Relaxed surfaces of B2AsP (P-4m2)

Miller indices refer to the conventional cell with roughly a = 3.3 Å, c = 4.7 Å. A slab's termination, or an adsorbate's site, needn't be the most stable one. Unless it was free, the lattice is the bulk crystal's, which may come from another functional.

A (001) slab (6 As, 12 B and 6 P atoms), relaxed in r2SCAN+rVV10 with the first 8 atoms held:
24
Lattice="3.2882 0 0 0 6.5764 0 0 0 26.6203" pbc="T T F"
B 0 1.644 11.594
B 0 4.932 11.594
P 1.644 1.644 12.699
P 1.644 4.932 12.699
B 1.644 0 13.805
B 1.644 3.288 13.805
As 0 0 15.026
As 0 3.288 15.026
B 0 0.828 7.304
B 0 5.746 7.304
P 1.644 1.581 7.971
P 1.644 4.993 7.971
B 1.644 3.287 9.013
B 1.644 6.575 9.241
As 0 3.288 10.295
As 0 0 10.438
B 0 1.638 16.207
B 0 4.934 16.281
P 1.644 1.681 17.284
P 1.644 4.931 17.426
B 1.644 0.065 18.441
B 1.644 3.235 18.448
As 0 0.449 19.604
As 0 2.99 19.776

A (112) slab (7 As, 14 B and 7 P atoms), relaxed in r2SCAN+rVV10:
28
Lattice="4.6502 0 0 0 6.5789 0 0 0 23.8301" pbc="T T F"
As 0.057 3.322 6.739
P 4.649 6.544 6.913
B 3.766 1.619 7.306
B 3.659 4.951 7.361
As 2.263 1.66 8.601
B 1.092 3.336 8.639
P 2.246 4.922 8.636
B 1.143 6.535 8.582
B 3.451 4.897 10.238
As 4.614 0.007 10.268
B 3.44 1.688 10.318
P 4.596 3.289 10.253
P 2.27 1.651 11.915
B 1.11 3.254 11.861
As 2.274 4.941 11.915
B 1.11 0.048 11.969
B 3.44 1.614 13.512
P 4.596 0.013 13.577
As 4.614 3.295 13.562
B 3.451 4.984 13.592
As 2.263 1.643 15.229
B 1.143 3.346 15.248
P 2.246 4.96 15.194
B 1.092 6.546 15.191
B 3.766 1.684 16.524
B 3.659 4.93 16.469
P 4.649 3.338 16.917
As 0.057 6.559 17.091

A (100) slab (5 As, 10 B and 5 P atoms), relaxed in r2SCAN+rVV10 with the first 8 atoms held:
20
Lattice="3.2882 0 0 0 4.6538 0 0 0 28.6768" pbc="T T F"
As 0 0 11.872
B 1.644 1.221 11.872
P 1.644 2.327 13.516
B 0 3.433 13.516
As 0 0 15.16
B 1.644 1.221 15.16
P 1.644 2.327 16.805
B 0 3.433 16.805
P 1.644 2.242 6.86
B 0 3.181 7.269
As 0 0.025 8.568
B 1.644 1.211 8.599
P 1.644 2.322 10.229
B 0 3.421 10.231
B 1.644 1.213 18.43
As 0 4.647 18.467
P 1.644 2.34 20.083
B 0 3.427 20.127
B 1.644 0.923 21.35
As 0 4.583 21.954

A (103) slab (16 As, 32 B and 16 P atoms), relaxed in r2SCAN+rVV10 with the first 24 atoms held:
64
Lattice="6.5764 0 0 0 10.9072 0 0 0 24.9993" pbc="T T F"
B 0 7.911 11.044
B 3.288 7.911 11.044
B 1.644 2.507 11.149
B 4.932 2.507 11.149
P 1.644 4.465 11.447
P 4.932 4.465 11.447
As 0 9.919 11.447
As 3.288 9.919 11.447
B 0 4.937 12.447
B 3.288 4.937 12.447
B 1.644 10.44 12.552
B 4.932 10.44 12.552
P 1.644 1.492 12.85
P 4.932 1.492 12.85
As 0 6.945 12.85
As 3.288 6.945 12.85
B 0 1.963 13.85
B 3.288 1.963 13.85
B 1.644 7.466 13.955
B 4.932 7.466 13.955
As 0 3.971 14.253
As 3.288 3.971 14.253
P 1.644 9.425 14.253
P 4.932 9.425 14.253
P 1.708 2.392 7.232
P 4.869 2.391 7.233
As 0 7.399 7.258
As 3.288 7.393 7.253
B 2.423 0.655 7.392
B 4.154 0.656 7.393
B 0 2.928 8.11
B 3.288 3.154 8.102
B 1.654 8.219 8.331
B 4.922 8.219 8.331
As 0 5.097 8.588
As 3.288 5.189 8.611
P 1.655 10.229 8.566
P 4.921 10.229 8.568
B 0.001 10.82 9.541
B 3.286 10.855 9.6
B 1.634 5.492 9.782
B 4.942 5.492 9.782
As 0 1.983 9.99
As 3.288 2.053 10.008
P 1.637 7.416 10.089
P 4.94 7.416 10.09
B 4.932 4.525 15.224
B 1.644 4.584 15.235
B 6.543 9.75 15.368
B 3.321 9.752 15.366
P 4.932 6.42 15.585
P 1.644 6.492 15.632
As 3.291 1.074 15.848
As 6.573 1.073 15.853
B 1.644 2.014 16.561
B 4.933 2.018 16.562
B 3.322 6.601 16.697
B 6.542 6.601 16.697
P 1.644 3.892 17.136
P 4.932 3.88 17.153
As 3.649 8.698 17.232
As 6.216 8.696 17.233
B 3.297 4.974 17.344
B 6.568 4.974 17.344

A (211) slab (8 As, 16 B and 8 P atoms), relaxed in r2SCAN+rVV10 with the first 13 atoms held:
32
Lattice="5.6983 0 0 -1.9034 6.2976 0 0 0 24.0632" pbc="T T F"
B 1.946 3.978 9.779
P 0.952 0.285 10.112
As 0 3.434 10.112
B -0.997 4.893 11.147
B 0.049 1.688 11.181
As 3.801 1.143 11.515
P 2.849 4.292 11.515
B 2.803 2.603 12.549
B 1.946 5.695 12.584
P 0.952 2.002 12.917
As 0 5.151 12.917
B 0.906 0.312 13.951
B 0.049 3.404 13.986
As -0.055 1.712 7.103
P -1.021 4.921 7.296
B 1.881 1.496 7.446
B 0.418 6.112 7.405
B -0.929 3.192 8.283
B 0.03 0.028 8.365
P 2.894 2.563 8.723
As 1.911 5.724 8.69
B 2.807 0.872 9.784
As 3.797 2.853 14.3
P 2.868 6.017 14.367
B 3.85 1.134 15.423
B 2.88 4.323 15.384
P 1.045 3.758 15.723
As 1.888 0.558 15.819
B 0.691 2.045 16.466
B -0.203 4.969 16.486
P 4.675 1.807 17.144
As 3.897 4.14 17.285
